Relaxed structures: monolayer ZrS3 on Ti(0001)

The learned potential PET-MAD placed the sheet on the contact. DFT then relaxed the sheet and the contact's outer planes.

The sheet on a slab of the contact (S24Ti40Zr8), relaxed in r2SCAN+rVV10:
72
Lattice="0 5.1548 0 -14.5386 0 0 0 0 28.7588" pbc="T T F"
Ti -13.085 0.859 7.068
Ti -10.177 0.859 7.068
Ti -7.269 0.859 7.068
Ti -4.362 0.859 7.068
Ti -1.454 0.859 7.068
Ti -11.631 3.437 7.068
Ti -8.723 3.437 7.068
Ti -5.815 3.437 7.068
Ti -2.908 3.437 7.068
Ti 0 3.437 7.068
Ti -11.631 0 9.216
Ti -8.723 0 9.216
Ti -5.815 0 9.216
Ti -2.908 0 9.216
Ti 0 0 9.216
Ti -13.085 2.577 9.216
Ti -10.177 2.577 9.216
Ti -7.269 2.577 9.216
Ti -4.362 2.577 9.216
Ti -1.454 2.577 9.216
Ti -13.085 0.859 11.597
Ti -10.177 0.859 11.597
Ti -7.269 0.859 11.597
Ti -4.362 0.859 11.597
Ti -1.454 0.859 11.597
Ti -11.631 3.437 11.597
Ti -8.723 3.437 11.597
Ti -5.815 3.437 11.597
Ti -2.908 3.437 11.597
Ti 0 3.437 11.597
Ti -13.021 2.608 13.677
Ti -7.333 2.607 13.677
Ti -11.467 0.614 13.949
Ti -8.888 0.612 13.947
Ti -4.427 2.412 13.92
Ti -1.389 2.412 13.92
Ti -14.356 5.048 13.861
Ti -5.998 5.048 13.862
Ti -2.907 5.03 13.917
Ti -10.177 3.277 14.196
S -12.291 4.102 15.335
S -8.062 4.103 15.335
S -4.524 4.181 15.424
S -1.291 4.181 15.424
S -14.057 1.573 15.613
S -6.296 1.574 15.615
S -2.907 1.605 15.712
S -10.176 1.422 15.851
Zr -11.999 2.513 17.264
Zr -8.351 2.513 17.263
Zr -4.696 2.63 17.394
Zr -1.117 2.63 17.394
S -12.016 5.102 18.209
S -8.335 5.102 18.209
S -4.707 0.003 18.277
S -1.105 0.003 18.276
S -10.175 2.56 19.124
S -13.787 2.551 19.172
S -6.565 2.551 19.172
S -2.906 2.559 19.244
Zr -13.8 5.125 20.102
Zr -10.175 5.135 20.054
Zr -6.551 5.125 20.103
Zr -2.906 5.128 20.157
S -11.975 1.02 21.64
S -8.376 1.019 21.64
S -4.742 1.005 21.706
S -1.07 1.005 21.706
S -11.971 4.101 21.654
S -8.379 4.101 21.655
S -4.744 4.087 21.69
S -1.068 4.087 21.69

The sheet on a slab of the contact (S24Ti50Zr8), relaxed in r2SCAN+rVV10:
82
Lattice="0 5.1548 0 -14.5386 0 0 0 0 31.1253" pbc="T T F"
Ti -11.631 0 7.086
Ti -8.723 0 7.086
Ti -5.815 0 7.086
Ti -2.908 0 7.086
Ti 0 0 7.086
Ti -13.085 2.577 7.086
Ti -10.177 2.577 7.086
Ti -7.269 2.577 7.086
Ti -4.362 2.577 7.086
Ti -1.454 2.577 7.086
Ti -13.085 0.859 9.235
Ti -10.177 0.859 9.235
Ti -7.269 0.859 9.235
Ti -4.362 0.859 9.235
Ti -1.454 0.859 9.235
Ti -11.631 3.437 9.235
Ti -8.723 3.437 9.235
Ti -5.815 3.437 9.235
Ti -2.908 3.437 9.235
Ti 0 3.437 9.235
Ti -11.631 0 11.607
Ti -8.723 0 11.607
Ti -5.815 0 11.607
Ti -2.908 0 11.607
Ti 0 0 11.607
Ti -13.085 2.577 11.607
Ti -10.177 2.577 11.607
Ti -7.269 2.577 11.607
Ti -4.362 2.577 11.607
Ti -1.454 2.577 11.607
Ti -13.085 0.859 13.901
Ti -10.177 0.859 13.901
Ti -7.269 0.859 13.901
Ti -4.362 0.859 13.901
Ti -1.454 0.859 13.901
Ti -11.631 3.437 13.901
Ti -8.723 3.437 13.901
Ti -5.815 3.437 13.901
Ti -2.908 3.437 13.901
Ti 0 3.437 13.901
Ti -4.468 2.745 16.093
Ti -10.069 2.753 16.096
Ti -11.69 4.992 16.078
Ti -2.846 4.988 16.081
Ti -12.998 2.317 16.203
Ti -1.538 2.315 16.205
Ti -8.769 0.291 16.267
Ti -5.769 0.284 16.262
Ti -7.27 3.006 16.327
Ti 0.001 4.776 16.334
S -10.926 1.31 17.684
S -3.6 1.312 17.685
S -7.264 1.208 17.821
S -14.535 1.393 17.755
S -12.747 3.975 18.03
S -1.781 3.976 18.032
S -8.999 3.798 18.077
S -5.531 3.797 18.075
Zr -14.533 2.992 19.644
Zr -10.903 2.887 19.667
Zr -3.624 2.89 19.666
Zr -7.265 2.775 19.78
S -10.879 0.335 20.587
S -3.649 0.336 20.586
S -14.533 0.395 20.591
S -7.264 0.261 20.659
S -12.718 2.938 21.514
S -1.81 2.938 21.514
S -9.126 2.882 21.567
S -5.402 2.883 21.566
Zr -12.72 0.359 22.442
Zr -1.808 0.359 22.442
Zr -9.091 0.317 22.495
Zr -5.437 0.318 22.494
S -14.533 1.392 24.016
S -10.911 1.372 24.039
S -7.264 1.358 24.047
S -3.617 1.373 24.038
S -14.533 4.472 24.005
S -10.929 4.453 24.036
S -3.599 4.453 24.036
S -7.263 4.441 24.073
